Relaxed structures: Pmn21 Cu2MgSiSe4(010) on R-3m Bi2Te3(0001)

2 cells of Cu2MgSiSe4(010) on 6 of Bi2Te3(0001), with [100] along [10-10]; the film is strained by +1.5% and −3.9% in the plane and +1.5% along its normal. The learned potential PET-MAD placed the film on the substrate, for up to three pairs of terminations. DFT then relaxed up to 6 Å on each side of the interface, with the rest of the substrate held and the rest of the film rigid, and the same atoms of each slab alone.

The interface (36 Bi, 32 Cu, 16 Mg, 64 Se, 16 Si and 54 Te atoms), relaxed in r2SCAN+rVV10:
218
Lattice="0 7.6092 0 -13.1796 0 0 0 0 71.68" pbc="T T F"
Te -13.172 0.005 7.34
Te -8.779 0.005 7.34
Te -4.386 0.005 7.34
Te -10.976 3.81 7.34
Te -6.583 3.81 7.34
Te -2.189 3.81 7.34
Bi -10.976 1.273 9.047
Bi -6.583 1.273 9.047
Bi -2.19 1.273 9.047
Bi -13.173 5.078 9.047
Bi -8.78 5.078 9.047
Bi -4.386 5.078 9.047
Te -13.176 2.54 11.111
Te -8.783 2.54 11.111
Te -4.39 2.54 11.111
Te -10.979 6.345 11.111
Te -6.586 6.345 11.111
Te -2.193 6.345 11.111
Bi -8.786 0 13.147
Bi -4.393 0 13.147
Bi 0 0 13.147
Bi -10.983 3.805 13.147
Bi -6.59 3.805 13.147
Bi -2.197 3.805 13.147
Te -10.983 1.268 14.866
Te -6.59 1.268 14.866
Te -2.197 1.268 14.866
Te -8.786 5.073 14.866
Te -4.393 5.073 14.866
Te 0 5.073 14.866
Te -8.786 2.536 17.879
Te -4.393 2.536 17.879
Te 0 2.536 17.879
Te -10.983 6.341 17.879
Te -6.59 6.341 17.879
Te -2.197 6.341 17.879
Bi -8.786 0 19.598
Bi -4.393 0 19.598
Bi 0 0 19.598
Bi -10.983 3.805 19.598
Bi -6.59 3.805 19.598
Bi -2.197 3.805 19.598
Te -10.983 1.268 21.636
Te -6.59 1.268 21.636
Te -2.197 1.268 21.636
Te -8.786 5.073 21.636
Te -4.393 5.073 21.636
Te 0 5.073 21.636
Bi -8.786 2.536 23.674
Bi -4.393 2.536 23.674
Bi 0 2.536 23.674
Bi -10.983 6.341 23.674
Bi -6.59 6.341 23.674
Bi -2.197 6.341 23.674
Te -8.786 0 25.393
Te -4.393 0 25.393
Te 0 0 25.393
Te -10.983 3.805 25.393
Te -6.59 3.805 25.393
Te -2.197 3.805 25.393
Te -10.983 1.268 28.406
Te -6.59 1.268 28.406
Te -2.197 1.268 28.406
Te -8.786 5.073 28.406
Te -4.393 5.073 28.406
Te 0 5.073 28.406
Bi -8.786 2.536 30.125
Bi -4.393 2.536 30.125
Bi 0 2.536 30.125
Bi -10.983 6.341 30.125
Bi -6.59 6.341 30.125
Bi -2.197 6.341 30.125
Te -13.175 0.013 32.167
Te -4.41 0 32.173
Te -10.996 3.796 32.163
Te -6.592 3.811 32.151
Te -2.19 3.796 32.16
Te -8.783 7.608 32.184
Bi -10.974 1.254 34.219
Bi -6.593 1.281 34.223
Bi -2.219 1.254 34.204
Bi -8.805 5.055 34.193
Bi -4.381 5.059 34.193
Bi -0.008 5.087 34.203
Te -6.595 6.337 35.823
Te -0.022 2.541 35.859
Te -10.977 6.324 35.919
Te -2.211 6.33 35.928
Te -8.799 2.528 35.979
Te -4.376 2.531 35.953
Se -13.155 0.564 38.867
Se -6.577 0.605 38.923
Se -6.573 4.546 38.926
Se -13.153 4.582 38.877
Cu -8.78 0.698 39.625
Cu -2.17 0.686 39.609
Cu -8.777 4.457 39.621
Cu -2.172 4.474 39.607
Se -10.096 6.382 39.847
Se -3.518 6.385 39.825
Si -12.425 6.38 40.06
Si -5.844 6.383 40.058
Mg -12.524 2.571 40.309
Se -9.907 2.579 40.438
Mg -5.898 2.573 40.382
Se -3.284 2.58 40.423
Mg -9.108 6.393 42.238
Mg -2.526 6.393 42.221
Se -13.111 6.392 42.257
Se -6.514 6.391 42.259
Si -9.146 2.587 42.608
Si -2.537 2.586 42.598
Se -6.854 2.588 42.725
Se -0.245 2.588 42.685
Cu -12.331 0.638 43.553
Cu -5.733 0.636 43.553
Cu -12.333 4.539 43.556
Cu -5.735 4.54 43.557
Se -9.947 0.752 43.703
Se -3.348 0.755 43.695
Se -9.949 4.423 43.699
Se -3.35 4.42 43.691
Se -6.648 0.581 45.802
Se -0.058 0.581 45.802
Se -6.651 4.595 45.804
Se -0.062 4.595 45.804
Cu -9.04 0.714 45.95
Cu -2.45 0.714 45.95
Cu -9.047 4.459 45.945
Cu -2.457 4.459 45.945
Se -10.132 6.393 46.861
Se -3.542 6.393 46.861
Si -12.426 6.392 46.956
Si -5.836 6.392 46.956
Mg -12.419 2.588 47.163
Se -9.845 2.587 47.225
Mg -5.83 2.588 47.163
Se -3.255 2.587 47.225
Se -13.139 6.392 49.131
Se -6.549 6.392 49.131
Mg -9.122 6.393 49.197
Mg -2.532 6.393 49.197
Si -9.135 2.588 49.402
Si -2.545 2.588 49.402
Se -6.841 2.586 49.498
Se -0.251 2.586 49.498
Cu -12.336 0.654 50.411
Cu -5.746 0.654 50.411
Cu -12.339 4.52 50.41
Cu -5.75 4.52 50.41
Se -9.945 0.79 50.558
Se -3.355 0.79 50.558
Se -9.948 4.387 50.555
Se -3.358 4.387 50.555
Se -6.648 0.581 52.663
Se -0.058 0.581 52.663
Se -6.651 4.595 52.664
Se -0.062 4.595 52.664
Cu -9.04 0.714 52.811
Cu -2.45 0.714 52.811
Cu -9.047 4.459 52.806
Cu -2.457 4.459 52.806
Se -10.132 6.393 53.722
Se -3.542 6.393 53.722
Si -12.426 6.392 53.817
Si -5.836 6.392 53.817
Mg -12.419 2.588 54.025
Mg -5.83 2.588 54.025
Se -9.845 2.587 54.087
Se -3.255 2.587 54.087
Se -13.139 6.392 55.992
Se -6.549 6.392 55.992
Mg -9.122 6.393 56.058
Mg -2.532 6.393 56.058
Si -9.135 2.588 56.263
Si -2.545 2.588 56.263
Se -6.841 2.586 56.359
Se -0.251 2.586 56.359
Cu -12.336 0.654 57.272
Cu -5.746 0.654 57.272
Cu -12.339 4.52 57.271
Cu -5.75 4.52 57.271
Se -9.945 0.79 57.419
Se -3.355 0.79 57.419
Se -9.948 4.387 57.416
Se -3.358 4.387 57.416
Se -6.648 0.581 59.524
Se -0.058 0.581 59.524
Se -6.651 4.595 59.526
Se -0.062 4.595 59.526
Cu -9.04 0.714 59.672
Cu -2.45 0.714 59.672
Cu -9.047 4.459 59.667
Cu -2.457 4.459 59.667
Se -10.129 6.393 60.544
Se -3.54 6.393 60.544
Si -12.417 6.393 60.635
Si -5.827 6.393 60.635
Mg -12.409 2.587 60.946
Mg -5.819 2.587 60.946
Se -9.81 2.589 60.967
Se -3.22 2.589 60.967
Se -13.169 6.39 62.788
Se -6.579 6.39 62.788
Mg -9.211 6.396 62.919
Mg -2.621 6.396 62.919
Si -9.107 2.59 63.17
Si -2.517 2.59 63.17
Se -6.784 2.584 63.356
Se -0.194 2.584 63.356
Cu -11.993 0.668 63.51
Cu -5.404 0.668 63.51
Cu -12.002 4.499 63.509
Cu -5.412 4.499 63.509
Se -9.847 0.797 64.356
Se -3.257 0.797 64.356
Se -9.852 4.384 64.351
Se -3.262 4.384 64.351

The strained slab of Pmn21 Cu2MgSiSe4(010) alone (32 Cu, 16 Mg, 64 Se and 16 Si atoms), relaxed in r2SCAN+rVV10:
128
Lattice="0 7.6092 0 -13.1796 0 0 0 0 40.32" pbc="T T F"
Se -13.171 0.608 7.412
Se -6.581 0.608 7.412
Se -13.17 4.594 7.41
Se -6.58 4.594 7.41
Cu -8.746 0.709 8.239
Cu -2.156 0.709 8.239
Cu -8.744 4.487 8.239
Cu -2.154 4.487 8.239
Se -10.101 6.403 8.372
Se -3.511 6.403 8.372
Si -12.433 6.405 8.576
Si -5.843 6.405 8.576
Mg -12.53 2.602 8.874
Mg -5.94 2.602 8.874
Se -9.897 2.599 9.001
Se -3.308 2.599 9.001
Se -13.112 6.405 10.781
Mg -9.12 6.406 10.777
Se -6.522 6.405 10.781
Mg -2.53 6.406 10.777
Si -9.138 2.6 11.167
Si -2.549 2.6 11.167
Se -6.844 2.6 11.251
Se -0.254 2.6 11.251
Cu -12.333 0.64 12.099
Cu -5.743 0.64 12.099
Cu -12.335 4.56 12.1
Cu -5.746 4.56 12.1
Se -9.947 0.764 12.254
Se -3.357 0.764 12.254
Se -9.948 4.438 12.251
Se -3.358 4.438 12.251
Se -6.647 0.591 14.351
Se -0.058 0.591 14.351
Se -6.651 4.605 14.353
Se -0.061 4.605 14.353
Cu -9.04 0.724 14.499
Cu -2.45 0.724 14.499
Cu -9.046 4.469 14.494
Cu -2.457 4.469 14.494
Se -10.131 6.402 15.411
Se -3.542 6.402 15.411
Si -12.426 6.402 15.505
Si -5.836 6.402 15.505
Mg -12.419 2.598 15.713
Mg -5.829 2.598 15.713
Se -9.844 2.597 15.775
Se -3.255 2.597 15.775
Se -13.138 6.402 17.68
Mg -9.122 6.403 17.747
Se -6.548 6.402 17.68
Mg -2.532 6.403 17.747
Si -9.134 2.598 17.952
Se -6.84 2.596 18.048
Si -2.545 2.598 17.952
Se -0.25 2.596 18.048
Cu -12.335 0.664 18.961
Cu -5.745 0.664 18.961
Cu -12.339 4.53 18.96
Cu -5.749 4.53 18.96
Se -9.944 0.8 19.107
Se -3.354 0.8 19.107
Se -9.947 4.397 19.104
Se -3.358 4.397 19.104
Se -6.647 0.591 21.212
Se -0.058 0.591 21.212
Se -6.651 4.605 21.214
Se -0.061 4.605 21.214
Cu -9.04 0.724 21.36
Cu -2.45 0.724 21.36
Cu -9.046 4.469 21.355
Cu -2.457 4.469 21.355
Se -10.131 6.402 22.272
Se -3.542 6.402 22.272
Si -12.426 6.402 22.366
Si -5.836 6.402 22.366
Mg -12.419 2.598 22.574
Se -9.844 2.597 22.636
Mg -5.829 2.598 22.574
Se -3.255 2.597 22.636
Se -13.138 6.402 24.541
Se -6.548 6.402 24.541
Mg -9.122 6.403 24.608
Mg -2.532 6.403 24.608
Si -9.134 2.598 24.813
Si -2.545 2.598 24.813
Se -6.84 2.596 24.909
Se -0.25 2.596 24.909
Cu -12.335 0.664 25.822
Cu -5.745 0.664 25.822
Cu -12.339 4.53 25.821
Cu -5.749 4.53 25.821
Se -9.944 0.8 25.968
Se -3.354 0.8 25.968
Se -9.947 4.397 25.965
Se -3.358 4.397 25.965
Se -6.647 0.591 28.073
Se -0.058 0.591 28.073
Se -6.651 4.605 28.075
Se -0.061 4.605 28.075
Cu -9.04 0.724 28.221
Cu -2.45 0.724 28.221
Cu -9.046 4.469 28.216
Cu -2.457 4.469 28.216
Se -10.129 6.402 29.093
Se -3.539 6.402 29.093
Si -12.417 6.403 29.184
Si -5.827 6.403 29.184
Mg -12.409 2.597 29.495
Se -9.809 2.599 29.517
Mg -5.819 2.597 29.495
Se -3.22 2.599 29.517
Se -13.168 6.4 31.338
Se -6.578 6.4 31.338
Mg -9.21 6.406 31.468
Mg -2.621 6.406 31.468
Si -9.107 2.6 31.72
Si -2.517 2.6 31.72
Se -6.783 2.594 31.905
Se -0.193 2.594 31.905
Cu -11.993 0.678 32.06
Cu -5.403 0.678 32.06
Cu -12.002 4.509 32.058
Cu -5.412 4.509 32.058
Se -9.846 0.807 32.905
Se -3.257 0.807 32.905
Se -9.852 4.394 32.901
Se -3.262 4.394 32.901
